Relaxed structures from a DFT study of an O vacancy in amorphous In-Ga-Zn oxide (In:Ga:Zn = 1:1:4)

They can include metastable forms and reference structures, such as a clean host or a free molecule. Learned potentials proposed many of the starting structures, and made any amorphous part.

A periodic cell (Ga12In12O83Zn48, charge +2), relaxed in r2SCAN:
155
Lattice="12.4251 0 0 0 12.4251 0 0 0 12.4251" pbc="T T T"
Zn 5.904 9.13 0.189
Zn 5.52 1.619 0.289
Zn 10.752 3.276 0.525
Zn 3.867 4.537 0.487
O 2.401 10.921 0.568
Ga 1.228 0.001 0.75
O 2.027 3.613 0.722
O 10.028 10.152 0.658
O 5.538 3.623 0.803
Zn 7.505 4.077 0.804
Ga 10.648 8.453 0.771
O 11.219 5.112 1.015
O 11.831 12.212 1.035
In 0.855 5.644 1.083
O 0.041 8.44 1.118
O 4.29 8.569 1.118
O 2.917 6.109 1.288
O 8.939 0.196 1.411
O 7.3 9.005 1.449
Zn 7.638 7.004 1.472
Zn 8.445 10.601 1.571
O 9.611 7.229 1.654
Ga 10.612 0.612 2.174
O 1.671 0.955 2.199
O 5.981 1.293 2.21
O 10.766 2.4 2.179
Zn 3.368 10.078 2.183
Ga 2.068 2.736 2.339
O 8.184 4.522 2.576
Zn 5.56 3.263 2.729
Zn 10.692 5.965 2.715
In 4.139 7.085 2.69
Zn 7.608 0.552 2.916
O 6.254 6.82 2.918
O 0.29 6.439 3.02
O 3.721 2.611 3.128
Zn 9.404 3.275 3.302
In 0.565 8.561 3.273
O 2.705 8.61 3.307
Zn 6.657 8.857 3.279
O 7.692 11.026 3.274
Zn 4.565 0.8 3.425
O 0.685 10.671 3.514
O 3.746 11.499 3.511
O 1.287 3.695 3.706
Zn 1.823 12.16 3.844
O 10.618 0.16 3.922
O 10.947 8.91 3.891
Zn 7.348 5.474 4.049
O 8.157 1.851 4.252
O 5.911 4.064 4.437
Zn 1.422 5.543 4.358
O 9.751 6.12 4.393
O 3.312 6.171 4.438
O 5.264 8.989 4.667
In 11.358 10.831 4.654
Zn 0.084 2.647 4.799
O 10.693 3.267 4.821
Ga 9.794 7.891 4.903
O 8.055 8.684 4.86
Zn 3.037 2.604 4.977
Ga 8.089 10.645 4.999
O 1.589 1.222 5.079
Zn 4.783 10.931 5.11
Zn 9.817 1.437 5.175
Zn 6.622 2.379 5.343
O 4.848 1.452 5.392
In 3.243 8.355 5.381
Zn 10.872 5.052 5.608
In 4.727 5.221 5.739
O 1.162 8.514 5.724
O 6.575 11.463 5.664
O 0.35 5.638 6.045
O 6.934 5.992 6.013
O 9.606 10.736 6.009
In 6.454 8.052 6.257
O 3.318 10.38 6.43
O 12.402 11.533 6.379
O 3.328 3.793 6.539
O 4.523 7.18 6.603
O 10.428 7.863 6.643
Zn 1.324 10.186 6.736
Zn 12.387 7.456 6.789
O 0.31 2.832 6.874
O 10.234 1.234 6.989
In 0.962 0.875 7.107
O 7.289 2.978 7.116
Zn 4.299 1.808 7.172
Zn 7.967 4.867 7.239
O 9.877 4.847 7.297
Zn 10.73 11.855 7.426
Zn 6.883 11.404 7.487
In 1.454 4.491 7.553
Zn 9.201 9.092 7.633
O 7.16 9.382 7.711
Zn 10.989 3.184 7.775
Zn 8.602 1.793 7.943
O 2.844 0.766 8.027
Zn 3.665 11.4 8.071
Zn 4.088 6.892 8.455
O 7.982 0.076 8.696
Zn 6.122 3.6 8.676
O 2.36 6.003 8.73
In 10.427 6.28 8.731
O 1.069 10.128 8.686
O 12.154 4.649 8.798
O 12.124 7.575 8.825
O 10.248 10.473 8.751
O 5.439 11.505 8.794
O 12.343 0.385 8.947
O 5.152 1.997 8.905
O 5.08 5.253 8.913
O 8.881 7.627 8.985
O 4.309 8.631 9.126
O 9.864 2.513 9.281
O 7.592 4.675 9.419
Zn 11.777 9.396 9.36
Zn 2.638 9.338 9.577
In 6.007 9.657 9.694
Zn 6.222 0.575 9.799
Ga 9.036 11.46 9.782
Zn 3.466 1.598 9.88
O 2.403 3.204 9.985
Zn 3.436 4.783 9.984
Zn 1.137 6.907 9.98
Ga 0.992 11.721 9.993
Zn 11.246 1.473 10.144
O 2.829 11.286 10.076
Zn 8.934 3.748 10.426
O 8.018 10.166 10.528
Ga 12.016 4.537 10.613
O 10.286 5.227 10.601
In 6.363 5.931 10.623
Ga 8.568 8.381 10.625
O 6.711 7.991 10.939
O 10.004 0.047 11.03
O 2.086 8.254 11.112
O 12.31 10.496 11.079
O 1.143 0.6 11.443
O 6.862 1.125 11.439
O 11.928 2.865 11.392
O 0.813 5.639 11.408
O 4.371 5.792 11.438
O 10.122 7.921 11.475
O 5.215 10.516 11.534
Zn 1.482 2.552 11.563
O 3.966 0.938 11.715
Ga 3.741 11.545 11.672
Ga 10.989 11.322 12.107
Zn 8.565 1.151 12.19
Zn 3.443 7.376 12.17
O 8.906 3.077 12.256
O 7.708 5.821 12.318
Zn 9.752 6.039 12.285
Zn 1.122 9.415 12.305

A periodic cell (Ga12In12O83Zn48, charge +2), relaxed in HSE06:
155
Lattice="12.4251 0 0 0 12.4251 0 0 0 12.4251" pbc="T T T"
Zn 5.888 9.12 0.186
Zn 5.528 1.6 0.299
Zn 10.741 3.286 0.522
Zn 3.879 4.523 0.479
O 9.968 10.172 0.589
O 2.406 10.921 0.573
O 2.053 3.579 0.742
O 5.542 3.605 0.813
Zn 7.507 4.088 0.81
Ga 10.619 8.491 0.754
Ga 1.226 12.414 0.762
O 11.229 5.113 1.018
O 11.829 12.198 1.043
In 0.882 5.525 1.111
O 4.273 8.561 1.111
O 12.413 8.574 1.136
O 2.923 6.082 1.296
O 8.942 0.207 1.425
O 7.286 9.013 1.443
Zn 7.641 7.014 1.462
O 9.614 7.25 1.64
Zn 8.42 10.622 1.561
Ga 10.614 0.616 2.176
O 1.683 0.944 2.202
O 5.973 1.293 2.231
O 10.745 2.398 2.166
Zn 3.359 10.086 2.19
Ga 2.067 2.721 2.376
O 8.159 4.512 2.592
Zn 5.534 3.251 2.736
Zn 10.738 6.03 2.7
In 4.121 7.1 2.676
Zn 7.614 0.565 2.926
O 6.233 6.828 2.896
O 0.319 6.488 2.969
O 3.698 2.604 3.194
In 0.559 8.598 3.242
Zn 9.407 3.283 3.306
O 2.694 8.622 3.302
Zn 6.662 8.847 3.276
O 7.688 11.037 3.276
Zn 4.56 0.79 3.424
O 3.751 11.498 3.527
O 1.17 3.763 3.575
O 0.698 10.685 3.553
O 10.641 0.169 3.919
O 10.959 8.939 3.901
Zn 1.829 12.182 3.862
Zn 7.301 5.482 4.032
O 8.166 1.858 4.261
Zn 1.417 5.562 4.33
O 5.874 4.077 4.442
O 3.305 6.208 4.414
O 9.786 6.157 4.373
O 5.261 8.972 4.659
In 11.366 10.85 4.659
Zn 0.119 2.71 4.807
O 10.699 3.278 4.828
Ga 9.802 7.916 4.897
O 8.055 8.691 4.856
Ga 8.088 10.645 4.993
O 1.622 1.264 5.093
Zn 3.131 2.569 5.08
Zn 4.789 10.899 5.113
Zn 9.845 1.45 5.166
Zn 6.655 2.434 5.345
O 4.89 1.454 5.414
In 3.231 8.359 5.369
Zn 10.843 5.069 5.603
In 4.696 5.253 5.713
O 1.171 8.517 5.738
O 6.575 11.435 5.682
O 0.335 5.652 6.02
O 6.922 5.999 6.007
O 9.61 10.755 5.983
In 6.446 8.047 6.237
O 3.32 10.363 6.426
O 12.419 11.565 6.377
O 3.26 3.917 6.485
O 4.514 7.191 6.588
O 10.427 7.884 6.632
Zn 1.322 10.193 6.728
Zn 12.375 7.466 6.777
O 0.322 2.842 6.879
O 10.222 1.24 6.99
In 0.987 0.897 7.113
O 7.286 2.994 7.133
Zn 4.461 1.53 7.219
Zn 7.96 4.889 7.261
O 9.875 4.87 7.308
Zn 10.729 11.859 7.4
In 1.438 4.537 7.512
Zn 6.906 11.357 7.503
Zn 9.197 9.071 7.644
O 7.155 9.341 7.705
Zn 10.99 3.193 7.762
O 2.867 0.714 8.024
Zn 8.602 1.79 7.952
Zn 3.645 11.312 8.112
Zn 4.076 6.895 8.436
O 7.985 0.066 8.699
Zn 6.094 3.607 8.665
O 2.35 6.005 8.735
In 10.442 6.275 8.748
O 1.075 10.134 8.682
O 10.246 10.48 8.735
O 12.17 4.657 8.801
O 12.118 7.574 8.829
O 5.441 11.484 8.785
O 12.381 0.412 8.949
O 5.193 1.959 8.93
O 5.077 5.264 8.92
O 8.893 7.604 8.985
O 4.287 8.645 9.103
O 9.872 2.526 9.274
Zn 11.782 9.408 9.342
O 7.568 4.67 9.437
Zn 2.61 9.308 9.614
In 5.99 9.635 9.69
Zn 6.245 0.528 9.832
Ga 9.039 11.449 9.781
Zn 3.486 1.594 9.881
O 2.439 3.185 10.032
Zn 3.426 4.787 9.968
Zn 1.114 6.875 9.996
Ga 0.995 11.725 9.995
Zn 11.246 1.474 10.135
O 2.819 11.259 10.092
Zn 8.942 3.763 10.418
O 8.007 10.146 10.482
Ga 12.026 4.522 10.612
O 10.304 5.226 10.603
In 6.355 5.924 10.63
Ga 8.558 8.37 10.61
O 6.704 7.977 10.919
O 10.007 0.044 11.017
O 2.059 8.23 11.129
O 12.304 10.51 11.066
O 11.932 2.858 11.393
O 0.818 5.606 11.432
O 4.375 5.781 11.438
O 1.154 0.584 11.46
O 6.869 1.041 11.486
O 10.101 7.92 11.473
O 5.203 10.495 11.519
Zn 1.486 2.536 11.577
O 3.982 0.913 11.713
Ga 3.74 11.532 11.674
Ga 10.992 11.331 12.102
Zn 8.581 1.157 12.196
O 8.898 3.083 12.246
Zn 3.419 7.345 12.181
O 7.707 5.825 12.313
Zn 9.764 6.048 12.286
Zn 1.112 9.427 12.295

A periodic cell (Ga12In12O83Zn48, charge +2), relaxed in r2SCAN:
155
Lattice="12.4251 0 0 0 12.4251 0 0 0 12.4251" pbc="T T T"
O 7.785 5.834 0.054
Zn 5.918 9.155 0.236
Zn 5.529 1.652 0.285
Zn 3.858 4.507 0.371
Zn 10.771 3.273 0.554
O 2.408 10.928 0.561
Ga 1.235 0.012 0.725
O 2.024 3.618 0.675
O 10.048 10.171 0.679
O 5.535 3.666 0.806
Ga 10.676 8.476 0.81
Zn 7.526 4.044 0.86
O 11.239 5.117 1.028
In 0.885 5.661 1.047
O 11.831 12.26 1.017
O 0.068 8.452 1.136
O 4.289 8.533 1.084
O 2.975 6.092 1.188
O 8.942 0.214 1.428
O 7.325 9.035 1.482
Zn 7.708 7.054 1.581
Zn 8.469 10.629 1.597
O 9.667 7.255 1.721
Ga 10.616 0.633 2.185
O 1.668 0.963 2.177
O 5.986 1.337 2.207
O 10.75 2.425 2.222
Zn 3.38 10.061 2.162
Ga 2.051 2.747 2.297
O 8.05 4.443 2.677
Zn 10.785 5.986 2.741
In 4.115 7.042 2.683
Zn 5.537 3.304 2.761
Zn 7.599 0.575 2.924
O 6.225 6.854 2.91
O 0.371 6.437 3
O 3.703 2.607 3.085
In 0.581 8.563 3.29
O 2.72 8.593 3.285
Zn 6.629 8.916 3.285
O 7.692 11.054 3.29
Zn 4.548 0.802 3.377
Zn 9.37 3.285 3.358
O 0.685 10.671 3.504
O 3.741 11.497 3.484
O 1.256 3.692 3.667
Zn 1.82 12.161 3.817
O 10.628 0.165 3.93
O 10.965 8.906 3.917
Zn 7.14 5.457 4.037
O 8.127 1.831 4.3
Zn 1.469 5.525 4.366
O 9.838 6.115 4.399
O 5.775 4.044 4.547
O 3.345 6.166 4.499
O 5.266 9.055 4.657
In 11.366 10.832 4.659
Zn 0.053 2.626 4.762
Zn 2.993 2.589 4.912
O 10.664 3.25 4.855
Ga 9.797 7.881 4.91
O 8.067 8.699 4.858
Ga 8.099 10.662 5.011
O 1.539 1.209 5.053
Zn 4.778 10.996 5.117
Zn 9.794 1.41 5.198
Zn 6.55 2.33 5.347
O 4.796 1.381 5.383
In 3.254 8.375 5.359
Zn 10.913 5.037 5.616
O 1.163 8.524 5.708
O 6.587 11.472 5.686
In 4.676 5.204 5.999
O 0.355 5.646 6.035
O 6.915 6.043 5.957
O 9.617 10.739 6.018
In 6.451 8.099 6.235
O 3.323 10.396 6.438
O 12.399 11.518 6.391
O 3.182 3.69 6.504
O 4.525 7.309 6.632
O 10.409 7.845 6.664
Zn 1.337 10.188 6.739
Zn 12.391 7.467 6.786
O 0.248 2.818 6.861
Zn 8 4.807 6.913
O 10.214 1.213 7.013
In 0.932 0.878 7.093
Zn 4.199 1.853 7.148
O 7.313 2.982 7.096
O 9.844 4.835 7.289
Zn 10.731 11.837 7.441
In 1.403 4.469 7.54
Zn 6.867 11.392 7.51
Zn 9.192 9.083 7.654
O 7.158 9.379 7.74
Zn 10.944 3.162 7.768
O 2.801 0.749 8.032
Zn 8.582 1.773 7.956
Zn 3.666 11.42 8.072
O 4.919 5.083 8.267
Zn 4.115 6.907 8.467
Zn 6.129 3.587 8.638
O 7.966 0.067 8.715
O 2.344 6.02 8.674
In 10.403 6.284 8.708
O 1.088 10.117 8.692
O 12.107 4.649 8.788
O 12.114 7.57 8.817
O 10.248 10.46 8.769
O 5.428 11.475 8.823
O 12.323 0.376 8.949
O 5.138 1.973 8.858
O 8.878 7.634 9.028
O 9.82 2.525 9.298
O 4.336 8.524 9.367
Zn 11.792 9.389 9.369
Zn 2.652 9.329 9.589
O 7.37 4.595 9.682
Zn 3.516 4.705 9.707
In 6.029 9.649 9.738
Zn 6.203 0.583 9.801
Ga 9.037 11.46 9.789
Zn 3.468 1.575 9.869
O 2.411 3.191 9.931
Zn 1.141 6.883 9.957
Ga 1.001 11.725 9.984
Zn 11.222 1.475 10.134
O 2.839 11.273 10.087
Zn 8.885 3.732 10.466
Ga 11.954 4.544 10.604
O 10.222 5.232 10.593
O 8.033 10.169 10.556
Ga 8.609 8.398 10.668
In 6.438 5.951 10.873
O 9.998 0.051 11.035
O 6.76 8.004 11.034
O 2.06 8.232 11.108
O 12.319 10.506 11.083
O 4.379 5.724 11.222
O 1.161 0.614 11.42
O 6.864 1.154 11.43
O 11.907 2.868 11.383
O 0.759 5.641 11.386
Zn 1.467 2.576 11.507
O 10.153 7.924 11.52
O 5.252 10.549 11.572
O 3.981 0.947 11.706
Ga 3.759 11.552 11.676
Zn 3.486 7.364 12.078
Ga 10.998 11.334 12.108
Zn 8.56 1.147 12.197
O 8.92 3.069 12.306
Zn 9.802 6.049 12.319
Zn 1.136 9.415 12.304

A periodic cell (Ga12In12O83Zn48, charge +2), relaxed in HSE06:
155
Lattice="12.4251 0 0 0 12.4251 0 0 0 12.4251" pbc="T T T"
O 7.788 5.839 0.063
Zn 5.901 9.146 0.234
Zn 5.536 1.634 0.294
Zn 3.868 4.498 0.368
Zn 10.76 3.283 0.554
O 10.011 10.185 0.633
O 2.409 10.927 0.565
Ga 1.23 0.001 0.733
O 2.02 3.608 0.697
O 5.537 3.65 0.806
Ga 10.659 8.505 0.795
Zn 7.53 4.049 0.863
O 11.249 5.121 1.024
In 0.905 5.591 1.048
O 11.826 12.25 1.019
O 0.035 8.539 1.147
O 4.278 8.525 1.09
O 2.982 6.075 1.197
O 8.944 0.221 1.436
O 7.311 9.045 1.476
Zn 7.712 7.076 1.572
Zn 8.453 10.642 1.587
O 9.673 7.276 1.712
Ga 10.618 0.636 2.183
O 1.658 0.958 2.179
O 5.989 1.328 2.223
O 10.731 2.424 2.215
Zn 3.372 10.065 2.174
Ga 2.053 2.732 2.314
O 8.003 4.4 2.699
Zn 10.823 6.039 2.724
In 4.105 7.048 2.681
Zn 5.543 3.287 2.764
Zn 7.606 0.572 2.936
O 6.211 6.862 2.892
O 0.403 6.46 2.957
O 3.7 2.597 3.093
In 0.583 8.583 3.265
O 2.717 8.592 3.292
Zn 6.636 8.913 3.286
O 7.693 11.049 3.292
Zn 4.56 0.801 3.4
Zn 9.356 3.269 3.368
O 0.699 10.672 3.529
O 3.748 11.499 3.494
O 1.247 3.704 3.65
Zn 1.828 12.172 3.827
O 10.653 0.166 3.922
O 10.989 8.916 3.931
Zn 7.095 5.463 4.023
O 8.129 1.817 4.323
Zn 1.471 5.537 4.346
O 9.871 6.141 4.381
O 3.348 6.173 4.488
O 5.75 4.05 4.56
O 5.265 9.037 4.657
In 11.379 10.841 4.657
Zn 0.067 2.647 4.774
Zn 3.015 2.581 4.926
O 10.667 3.252 4.858
Ga 9.807 7.896 4.907
O 8.071 8.7 4.858
Ga 8.098 10.656 5.008
O 1.545 1.221 5.068
Zn 4.779 10.968 5.122
Zn 9.815 1.404 5.191
O 4.801 1.403 5.404
Zn 6.557 2.351 5.362
In 3.251 8.372 5.358
Zn 10.902 5.046 5.606
O 1.181 8.522 5.726
O 6.588 11.449 5.693
O 6.921 6.052 5.948
In 4.661 5.207 5.996
O 0.355 5.65 6.02
O 9.626 10.752 5.987
In 6.447 8.091 6.223
O 3.33 10.389 6.443
O 12.409 11.529 6.39
O 3.165 3.711 6.503
O 4.523 7.3 6.611
O 10.411 7.856 6.657
Zn 1.344 10.19 6.74
Zn 12.386 7.471 6.777
O 0.256 2.822 6.873
Zn 8.009 4.821 6.904
O 10.215 1.212 7.013
In 0.933 0.886 7.1
O 7.325 3.001 7.11
Zn 4.191 1.861 7.169
O 9.853 4.858 7.291
Zn 10.725 11.828 7.416
In 1.39 4.49 7.516
Zn 6.87 11.362 7.517
Zn 9.186 9.061 7.664
O 7.155 9.348 7.729
Zn 10.944 3.172 7.761
O 2.796 0.749 8.031
Zn 8.591 1.768 7.956
Zn 3.668 11.425 8.074
O 4.915 5.082 8.247
Zn 4.104 6.907 8.445
Zn 6.128 3.597 8.635
O 7.969 0.062 8.708
O 2.34 6.009 8.67
In 10.418 6.283 8.718
O 1.093 10.126 8.694
O 12.121 4.658 8.791
O 12.11 7.571 8.818
O 10.238 10.46 8.758
O 5.432 11.46 8.823
O 5.148 1.971 8.869
O 12.341 0.391 8.954
O 8.887 7.612 9.03
O 9.826 2.538 9.29
O 4.33 8.532 9.329
Zn 11.798 9.403 9.351
Zn 2.651 9.331 9.611
O 7.34 4.585 9.729
Zn 3.517 4.706 9.694
In 6.012 9.637 9.736
Zn 6.215 0.576 9.797
Ga 9.03 11.452 9.784
Zn 3.485 1.572 9.885
O 2.447 3.184 9.985
Zn 1.134 6.867 9.958
Ga 1.002 11.731 9.986
Zn 11.216 1.476 10.129
O 2.834 11.275 10.092
Zn 8.892 3.745 10.461
O 8.018 10.152 10.519
Ga 11.96 4.538 10.602
O 10.235 5.234 10.59
Ga 8.597 8.389 10.655
In 6.434 5.947 10.903
O 9.993 0.044 11.023
O 6.754 7.991 11.022
O 2.054 8.222 11.11
O 12.315 10.517 11.075
O 4.385 5.724 11.223
O 1.165 0.606 11.435
O 11.906 2.869 11.383
O 0.758 5.629 11.396
O 6.862 1.089 11.452
Zn 1.462 2.567 11.52
O 10.131 7.926 11.52
O 5.229 10.522 11.56
O 3.986 0.929 11.72
Ga 3.753 11.544 11.678
Zn 3.469 7.347 12.091
Ga 10.997 11.342 12.1
Zn 8.562 1.148 12.2
O 8.915 3.07 12.298
Zn 9.812 6.059 12.317
Zn 1.129 9.42 12.29

A periodic cell (Ga12In12O83Zn48, charge +2), relaxed in r2SCAN:
155
Lattice="12.4251 0 0 0 12.4251 0 0 0 12.4251" pbc="T T T"
O 7.795 5.879 0.115
Zn 5.542 1.687 0.305
Zn 5.895 9.178 0.266
Zn 3.936 4.551 0.361
O 2.193 3.57 0.546
O 2.429 10.974 0.563
Ga 1.243 0.044 0.692
Zn 10.805 3.284 0.655
O 9.982 10.233 0.651
O 5.582 3.688 0.847
Zn 7.556 4.083 0.9
Ga 10.666 8.558 0.857
O 11.847 12.271 1.031
O 11.228 5.128 1.129
O 4.271 8.557 1.118
In 0.927 5.465 1.237
O 0.03 8.67 1.213
O 2.994 6.072 1.251
O 8.964 0.295 1.482
O 7.301 9.091 1.529
Zn 7.709 7.118 1.619
Zn 8.452 10.683 1.635
O 9.673 7.32 1.771
O 1.702 1.003 2.133
Ga 10.643 0.632 2.216
O 5.995 1.373 2.242
Ga 2.18 2.761 2.191
Zn 3.373 10.107 2.188
O 10.934 2.426 2.351
O 8.069 4.473 2.722
In 4.11 7.074 2.725
Zn 5.567 3.342 2.798
Zn 10.806 6.079 2.809
O 6.228 6.889 2.947
Zn 7.619 0.635 2.977
O 0.366 6.55 3.049
O 3.713 2.666 3.156
O 1.121 3.926 3.176
In 0.583 8.647 3.326
O 2.731 8.644 3.327
Zn 6.632 8.943 3.333
O 7.727 11.12 3.335
Zn 4.584 0.832 3.426
Zn 9.383 3.345 3.424
O 3.727 11.554 3.518
O 0.691 10.744 3.578
Zn 1.808 12.253 3.805
O 10.68 0.231 3.976
O 10.958 8.964 3.967
Zn 12.344 2.626 4.092
Zn 7.151 5.504 4.069
O 8.159 1.884 4.352
Zn 1.45 5.563 4.386
O 3.332 6.182 4.527
O 9.873 6.15 4.479
O 5.795 4.08 4.581
O 5.273 9.093 4.696
In 11.361 10.878 4.721
O 1.405 1.42 4.906
O 10.713 3.3 4.856
O 8.078 8.742 4.903
Zn 3.012 2.59 4.965
Ga 9.817 7.921 4.974
Ga 8.111 10.702 5.056
Zn 4.779 11.026 5.146
Zn 9.836 1.465 5.256
O 4.801 1.423 5.413
Zn 6.568 2.378 5.392
In 3.25 8.415 5.398
Zn 10.988 5.046 5.677
O 6.588 11.513 5.714
O 1.165 8.577 5.757
In 4.678 5.239 6.024
O 6.93 6.085 5.986
O 0.409 5.679 6.084
O 9.625 10.807 6.067
In 6.456 8.139 6.276
O 0.007 11.606 6.407
O 3.191 3.725 6.517
O 3.335 10.436 6.458
O 4.528 7.337 6.652
O 10.434 7.904 6.724
Zn 12.418 7.5 6.845
Zn 1.35 10.257 6.757
Zn 8.047 4.855 6.903
In 0.891 1.012 7.019
O 0.243 2.917 7.041
O 10.226 1.265 7.066
O 7.337 3.038 7.13
Zn 4.203 1.916 7.182
O 9.874 4.878 7.335
Zn 6.872 11.44 7.538
Zn 10.784 11.902 7.517
In 1.422 4.497 7.649
Zn 9.202 9.122 7.707
O 7.171 9.423 7.773
Zn 10.961 3.226 7.874
O 2.769 0.791 7.971
Zn 8.6 1.825 8.003
Zn 3.668 11.476 8.083
O 4.936 5.124 8.286
Zn 4.119 6.949 8.495
O 7.968 0.117 8.745
Zn 6.15 3.635 8.664
O 1.091 10.155 8.705
O 2.36 6.067 8.75
In 10.425 6.321 8.781
O 10.257 10.5 8.806
O 5.43 11.526 8.847
O 12.303 0.414 8.942
O 5.146 2.015 8.878
O 12.113 4.78 8.909
O 12.137 7.611 8.878
O 8.884 7.662 9.08
O 9.823 2.569 9.367
O 4.347 8.586 9.354
Zn 11.799 9.422 9.402
Zn 2.654 9.364 9.607
Zn 3.553 4.744 9.743
Zn 6.207 0.629 9.831
Zn 3.46 1.606 9.85
O 2.405 3.237 9.833
O 7.352 4.579 9.799
In 6.035 9.695 9.764
Ga 9.04 11.506 9.812
Ga 0.998 11.76 9.951
Zn 1.13 6.879 10.052
O 2.847 11.329 10.078
Zn 11.251 1.517 10.168
Zn 8.9 3.761 10.558
O 8.035 10.211 10.573
Ga 11.947 4.614 10.722
O 10.205 5.274 10.684
Ga 8.622 8.446 10.714
In 6.463 6.004 10.923
O 10.003 0.097 11.06
O 6.769 8.053 11.079
O 2.068 8.275 11.134
O 12.326 10.549 11.088
O 4.397 5.777 11.246
O 1.154 0.65 11.392
Zn 1.484 2.605 11.423
O 11.921 2.907 11.446
O 6.883 1.19 11.461
O 0.757 5.679 11.543
O 10.162 7.967 11.573
O 5.257 10.584 11.598
O 4.001 0.99 11.69
Ga 3.767 11.593 11.672
Zn 3.43 7.368 12.149
Ga 11.004 11.361 12.113
Zn 8.581 1.17 12.215
Zn 1.136 9.453 12.319
O 8.971 3.081 12.406
Zn 9.823 6.1 12.407

A periodic cell (Ga12In12O83Zn48, charge +2), relaxed in HSE06:
155
Lattice="12.4251 0 0 0 12.4251 0 0 0 12.4251" pbc="T T T"
O 7.797 5.883 0.124
Zn 5.55 1.674 0.313
Zn 5.884 9.173 0.265
Zn 3.935 4.545 0.363
O 2.185 3.575 0.567
O 9.978 10.245 0.64
O 2.426 10.977 0.566
Ga 1.243 0.043 0.694
Zn 10.8 3.297 0.654
O 5.582 3.68 0.848
Ga 10.658 8.575 0.846
Zn 7.559 4.088 0.907
O 11.845 12.279 1.023
O 11.242 5.136 1.123
O 4.264 8.553 1.124
In 0.937 5.455 1.227
O 0.016 8.701 1.211
O 2.999 6.068 1.261
O 8.968 0.3 1.489
O 7.293 9.099 1.52
Zn 7.715 7.135 1.612
Zn 8.446 10.69 1.628
O 9.679 7.338 1.766
O 1.69 1.008 2.132
Ga 10.647 0.639 2.21
Ga 2.175 2.76 2.203
Zn 3.367 10.113 2.2
O 5.994 1.367 2.258
O 10.919 2.431 2.345
O 8.036 4.444 2.742
In 4.102 7.083 2.724
Zn 5.564 3.33 2.802
Zn 10.837 6.118 2.794
O 6.216 6.9 2.932
Zn 7.619 0.629 2.983
O 0.395 6.567 3.019
O 3.706 2.661 3.158
O 1.119 3.926 3.182
O 2.729 8.645 3.334
In 0.587 8.661 3.308
Zn 6.641 8.944 3.333
O 7.728 11.113 3.335
Zn 4.586 0.838 3.449
Zn 9.366 3.327 3.435
O 3.731 11.56 3.527
O 0.702 10.742 3.59
Zn 1.808 12.262 3.808
O 10.717 0.241 3.966
O 10.982 8.975 3.978
Zn 12.337 2.628 4.086
Zn 7.112 5.511 4.058
O 8.159 1.868 4.368
Zn 1.453 5.576 4.373
O 3.338 6.19 4.516
O 9.905 6.175 4.464
O 5.775 4.088 4.591
O 5.274 9.079 4.695
In 11.375 10.89 4.715
O 1.402 1.425 4.918
O 10.711 3.3 4.86
O 8.084 8.745 4.902
Zn 3.012 2.589 4.971
Ga 9.827 7.937 4.969
Ga 8.112 10.698 5.054
Zn 4.78 11.005 5.148
Zn 9.85 1.455 5.251
O 4.802 1.445 5.429
Zn 6.573 2.396 5.406
In 3.25 8.415 5.398
Zn 10.977 5.055 5.668
O 6.59 11.491 5.721
O 1.184 8.573 5.771
In 4.664 5.241 6.019
O 6.94 6.095 5.978
O 9.636 10.831 6.031
O 0.408 5.68 6.073
In 6.454 8.131 6.261
O 0.017 11.612 6.404
O 3.175 3.743 6.513
O 3.341 10.426 6.462
O 4.53 7.33 6.631
O 10.437 7.918 6.714
Zn 12.413 7.503 6.836
Zn 1.357 10.256 6.759
Zn 8.053 4.867 6.903
In 0.89 1.012 7.029
O 10.224 1.264 7.066
O 0.255 2.911 7.078
O 7.348 3.054 7.142
Zn 4.188 1.93 7.197
O 9.883 4.899 7.339
Zn 6.875 11.409 7.545
Zn 10.781 11.895 7.497
In 1.408 4.514 7.628
Zn 9.196 9.094 7.72
O 7.17 9.391 7.762
Zn 10.958 3.232 7.866
O 2.765 0.786 7.965
Zn 8.606 1.818 8.007
Zn 3.671 11.48 8.084
O 4.934 5.121 8.264
Zn 4.111 6.948 8.471
O 7.97 0.108 8.741
Zn 6.149 3.641 8.662
O 2.357 6.055 8.741
O 1.097 10.162 8.709
In 10.441 6.317 8.792
O 10.246 10.499 8.795
O 5.434 11.507 8.848
O 12.311 0.415 8.947
O 5.153 2.011 8.884
O 12.124 4.796 8.914
O 12.132 7.614 8.878
O 8.895 7.637 9.083
O 4.341 8.589 9.324
O 9.826 2.578 9.363
Zn 11.805 9.436 9.386
Zn 2.655 9.364 9.63
Zn 3.552 4.744 9.727
Zn 6.216 0.621 9.827
O 7.321 4.565 9.844
In 6.019 9.682 9.763
Ga 9.032 11.494 9.809
Zn 3.475 1.603 9.865
O 2.433 3.227 9.872
Zn 1.126 6.866 10.046
Ga 1 11.764 9.953
O 2.844 11.329 10.082
Zn 11.244 1.514 10.164
O 8.022 10.191 10.544
Zn 8.905 3.772 10.555
Ga 11.95 4.609 10.721
O 10.215 5.276 10.683
Ga 8.608 8.432 10.702
In 6.456 5.994 10.954
O 9.996 0.084 11.052
O 6.761 8.036 11.066
O 2.063 8.264 11.138
O 12.325 10.557 11.086
O 4.4 5.771 11.247
O 1.165 0.647 11.399
Zn 1.482 2.607 11.438
O 11.921 2.908 11.443
O 6.882 1.131 11.48
O 0.756 5.671 11.544
O 10.138 7.972 11.577
O 5.235 10.56 11.586
O 4.006 0.974 11.703
Ga 3.762 11.588 11.673
Ga 11.006 11.368 12.109
Zn 8.583 1.173 12.218
Zn 3.422 7.356 12.158
Zn 1.131 9.456 12.31
O 8.967 3.082 12.402
Zn 9.83 6.108 12.406
